Relaxed structures: HfSi on Ga2AsP(001)

The contact is strained to fit the semiconductor's face, in one or more orientations, and the learned potential PET-MAD chose the terminations. DFT then relaxed each cell, with the semiconductor's middle held.

A periodic cell with two interfaces (As31Ga55Hf51P31Si40), relaxed in r2SCAN:
208
Lattice="7.8608 3.9307 0 -7.8608 7.8615 0 0.0228 -1.8982 43.6195" pbc="T T T"
As 0 1.965 1.39
As 3.93 1.965 1.39
As -3.93 5.896 1.39
As 0 5.896 1.39
As 3.93 5.896 1.39
As 0 9.827 1.39
Ga -1.965 1.965 2.83
Ga 1.965 1.965 2.83
Ga -5.896 5.896 2.83
Ga -1.965 5.896 2.83
Ga 1.965 5.896 2.83
Ga -1.965 9.827 2.83
P -1.965 3.931 4.172
P 1.965 3.931 4.172
P 5.896 3.931 4.172
P -5.896 7.862 4.172
P -1.965 7.862 4.172
P 1.965 7.862 4.172
Ga 0 0 5.513
Ga -3.93 3.931 5.513
Ga 0 3.931 5.513
Ga 3.93 3.931 5.513
Ga -3.93 7.862 5.513
Ga 0 7.862 5.513
As 3.897 1.97 6.905
As 4.017 5.891 6.925
As -0.056 9.833 6.946
As 0.042 1.964 6.966
As -3.918 5.892 6.957
As -0.035 5.884 6.998
Ga 2.045 5.819 8.293
Ga -5.92 5.989 8.323
Ga -1.901 1.872 8.423
Ga 2.01 2.002 8.426
Ga -2.058 9.798 8.371
Ga -2.022 5.923 8.514
P 1.883 7.846 9.475
P -1.785 3.804 9.792
P 5.846 3.835 9.785
P 2.309 3.977 9.754
P -5.866 7.915 9.761
P -2.322 7.933 9.819
Ga -0.176 7.992 10.641
Ga 0.336 4.106 10.912
Ga 0.002 -0.23 10.951
Ga 4.122 3.979 11.516
Ga 2.765 8.468 11.552
Ga -4.308 8.328 11.66
Ga -2.492 3.106 11.931
As -0.491 6.059 12.058
P 0.834 9.613 12.082
As -3.705 5.934 13.093
As 0.984 3.388 13.245
As 2.574 6.613 13.188
As -0.617 0.481 13.256
As -2.136 9.052 13.302
Hf 3.392 2.312 13.956
Hf 4.895 5.437 14.047
Hf 0.166 7.884 13.971
Hf -1.362 4.728 14.115
Hf -6.136 7.073 14.11
Hf -4.524 4.333 15.209
Hf 1.78 5.077 15.227
Hf 0.211 1.94 15.291
Hf 6.485 2.747 15.28
Hf -2.933 7.454 15.266
Si 4.021 3.93 16.032
Si -0.665 6.339 16.049
Si 2.489 0.84 16.053
Si -2.265 3.159 16.062
Si 0.884 9.45 16.055
Si 1.412 7.24 16.744
Si 4.544 1.743 16.787
Si -0.19 4.112 16.765
Si 6.083 4.888 16.768
Si -4.909 6.475 16.751
Hf 0.536 -0.176 17.67
Hf 2.102 2.97 17.669
Hf -2.619 5.328 17.655
Hf 3.673 6.092 17.659
Hf -1.037 8.462 17.679
Hf -1.039 2.563 18.767
Hf 5.253 3.35 18.78
Hf 0.533 5.719 18.76
Hf -4.184 8.065 18.773
Hf 2.105 8.849 18.752
Si 1.42 1.341 19.674
Si -3.3 3.697 19.663
Si 2.986 4.489 19.676
Si -1.727 6.839 19.675
Si -0.146 9.987 19.677
Si -0.679 0.423 20.318
Si 0.886 3.573 20.314
Si -3.829 5.92 20.316
Si 2.459 6.719 20.315
Si -2.25 9.066 20.317
Hf 3.342 2.348 21.233
Hf -1.379 4.704 21.233
Hf 4.913 5.493 21.233
Hf -6.092 7.063 21.236
Hf 0.194 7.848 21.241
Hf 0.2 1.958 22.321
Hf 6.488 2.736 22.325
Hf -4.523 4.31 22.324
Hf 1.767 5.101 22.321
Hf -2.948 7.453 22.321
Si 2.468 0.819 23.237
Si -2.263 3.179 23.24
Si 4.033 3.962 23.235
Si -0.69 6.32 23.24
Si 0.887 9.465 23.247
Si -1.727 0.945 23.865
Si 4.562 1.731 23.879
Si -0.159 4.098 23.875
Si -4.869 6.448 23.882
Si 1.414 7.235 23.887
Hf 0.552 -0.173 24.792
Hf 2.101 2.968 24.776
Hf -2.619 5.321 24.797
Hf 3.669 6.09 24.789
Hf -1.039 8.445 24.8
Hf -1.056 2.578 25.855
Hf 5.255 3.351 25.873
Hf -5.738 4.922 25.884
Hf 0.526 5.71 25.898
Hf -4.168 8.055 25.889
Si 1.468 1.383 26.799
Si -3.334 3.712 26.793
Si 2.932 4.48 26.808
Si -1.756 6.836 26.834
Si -0.163 9.98 26.769
Si -0.611 0.441 27.389
Si 0.834 3.556 27.475
Si 2.46 6.722 27.498
Si -2.261 9.064 27.475
Si -3.823 5.92 27.593
Hf 4.949 5.431 28.221
Hf -6.109 7.082 28.279
Hf 3.374 2.407 28.391
Hf -1.415 4.655 28.367
Hf 0.198 7.857 28.365
Hf 6.603 2.747 29.319
Hf 1.665 5.099 29.443
Hf 0.094 1.973 29.512
Hf -4.564 4.22 29.605
Hf -2.885 7.549 29.584
P -2.257 2.993 30.191
P -0.664 6.262 30.245
P -6.814 5.526 30.269
As 2.528 0.576 30.394
P 2.242 2.947 30.814
Hf 4.506 4.386 31.055
P 5.558 1.759 31.348
P 2.639 6.348 31.451
Ga -3.857 6.011 32.036
Ga -0.694 1.832 32.237
Ga 0.428 5.951 32.369
Ga -0.155 9.797 32.373
Ga 3.706 2.064 32.741
Ga -3.306 2.339 32.93
As -0.022 3.893 33.677
As 0.023 0.009 33.805
As 0.041 7.868 33.839
As -4.016 7.806 33.872
As 3.969 4.079 34.049
As -3.836 4.361 34.014
Ga 1.918 0.006 35.345
Ga 1.866 3.955 35.281
Ga -1.966 7.915 35.273
Ga 1.979 7.933 35.327
Ga 6.004 3.943 35.365
Ga -1.825 4.111 35.351
P -1.92 2.058 36.637
P 1.97 5.939 36.639
P 1.974 2.006 36.653
P 5.923 1.993 36.675
P -5.891 5.935 36.698
P -1.919 6.018 36.706
Ga 0.023 2.032 38.01
Ga 3.953 2.032 38.01
Ga -3.908 5.963 38.01
Ga 0.023 5.963 38.01
Ga 3.953 5.963 38.01
Ga 0.023 9.894 38.01
As 0.023 0.067 39.449
As -3.908 3.998 39.449
As 0.023 3.998 39.449
As 3.953 3.998 39.449
As -3.908 7.929 39.449
As 0.023 7.929 39.449
Ga 1.988 0.067 40.888
Ga -1.942 3.998 40.888
Ga 1.988 3.998 40.888
Ga 5.918 3.998 40.888
Ga -1.942 7.929 40.888
Ga 1.988 7.929 40.888
P -1.942 2.032 42.23
P 1.988 2.032 42.23
P 5.918 2.032 42.23
P -5.873 5.963 42.23
P -1.942 5.963 42.23
P 1.988 5.963 42.23
Ga 0.023 2.032 43.571
Ga 3.953 2.032 43.571
Ga -3.908 5.963 43.571
Ga 0.023 5.963 43.571
Ga 3.953 5.963 43.571
Ga 0.023 9.894 43.571

A periodic cell with two interfaces (As22Ga36Hf24P20Si18), relaxed in r2SCAN:
120
Lattice="3.9304 3.9307 0 -7.8608 7.8615 0 -3.0245 0.904 39.182" pbc="T T T"
As 0 1.965 1.39
As -3.93 5.896 1.39
As 0 5.896 1.39
As -3.93 9.827 1.39
Ga -1.965 1.965 2.83
Ga -5.896 5.896 2.83
Ga -1.965 5.896 2.83
Ga -5.896 9.827 2.83
P -1.965 3.931 4.172
P 1.965 3.931 4.172
P -5.896 7.862 4.172
P -1.965 7.862 4.172
Ga -3.93 3.931 5.513
Ga 0 3.931 5.513
Ga -7.861 7.861 5.513
Ga -3.93 7.862 5.513
As -3.936 5.885 6.938
As -3.92 9.839 6.938
As 0.035 1.967 6.971
As -0.029 5.894 6.968
Ga -1.963 1.966 8.355
Ga -5.893 5.896 8.381
Ga -2.011 5.931 8.421
Ga -5.842 9.794 8.425
P -2.012 3.91 9.742
P 2.022 3.954 9.74
P -5.726 7.816 9.757
P -2.129 7.905 9.752
Ga -4.061 3.887 10.956
Ga 0.005 3.924 11.003
Ga -7.724 7.915 10.955
Ga -3.925 7.836 11.541
As 0.738 1.994 12.348
As -0.732 5.867 12.336
As -1.973 1.987 13.06
As -4.422 4.969 13.111
As -7.405 6.871 13.133
Hf -2.602 6.665 14.037
Hf -0.043 3.931 14.067
Hf -5.27 9.072 14.06
Hf -3.272 3.307 15.048
Hf -5.903 5.9 15.135
Hf -8.552 8.507 15.055
Si -1.431 5.17 15.946
Si -6.612 10.429 15.948
Si -4.007 7.783 15.966
Si 0.963 4.951 16.51
Si -1.62 7.557 16.536
Si -4.268 10.154 16.529
Hf -1.031 2.922 17.39
Hf -3.639 5.545 17.426
Hf -6.27 8.157 17.403
Hf -0.401 6.17 18.5
Hf -3.008 8.798 18.501
Hf -5.633 11.422 18.48
Si -7.547 9.506 19.345
Si -2.307 4.256 19.362
Si -4.926 6.882 19.361
Si -2.053 1.895 19.907
Si -4.672 4.511 19.926
Si -7.289 7.143 19.91
Hf -0.033 3.91 20.774
Hf -2.665 6.526 20.79
Hf -5.274 9.164 20.767
Hf -8.582 8.482 21.845
Hf -3.318 3.235 21.869
Hf -5.949 5.861 21.871
Si -1.388 5.157 22.739
Si -6.656 10.384 22.74
Si -4.059 7.796 22.754
Si 0.979 4.913 23.334
Si -1.673 7.501 23.293
Si -4.263 10.201 23.292
Hf -1.068 2.872 24.176
Hf -3.674 5.508 24.228
Hf -6.342 8.114 24.238
Hf -0.355 6.187 25.214
Hf -3.026 8.809 25.162
Hf -5.715 11.346 25.23
P -2.044 4.407 26.027
P -8.004 9.204 26.058
As -5.008 6.809 26.222
P -5.038 4.165 26.766
P -4.943 9.429 26.78
Ga 0.943 4.829 27.603
Ga -3.116 4.67 28.096
Ga -3.019 8.758 28.102
Ga -6.875 8.927 28.096
As -2.984 2.685 29.437
As -3.047 6.724 29.431
As -6.932 6.865 29.428
As -6.987 10.911 29.446
Ga -1.057 2.865 30.907
Ga -4.99 6.798 30.91
Ga -1.039 6.752 30.856
Ga -5.006 10.767 30.861
P -4.992 4.808 32.211
P -1.071 4.827 32.244
P -8.908 8.767 32.245
P -4.987 8.785 32.215
Ga -3.024 4.835 33.572
Ga 0.906 4.835 33.572
Ga -6.955 8.765 33.572
Ga -3.025 8.765 33.572
As -3.024 2.869 35.011
As -6.955 6.8 35.011
As -3.024 6.8 35.011
As -6.955 10.731 35.011
Ga -1.059 2.869 36.451
Ga -4.99 6.8 36.451
Ga -1.059 6.8 36.451
Ga -4.99 10.731 36.451
P -4.99 4.835 37.792
P -1.059 4.835 37.792
P -8.92 8.766 37.792
P -4.99 8.766 37.792
Ga -3.024 4.835 39.134
Ga 0.906 4.835 39.134
Ga -6.955 8.765 39.134
Ga -3.024 8.765 39.134
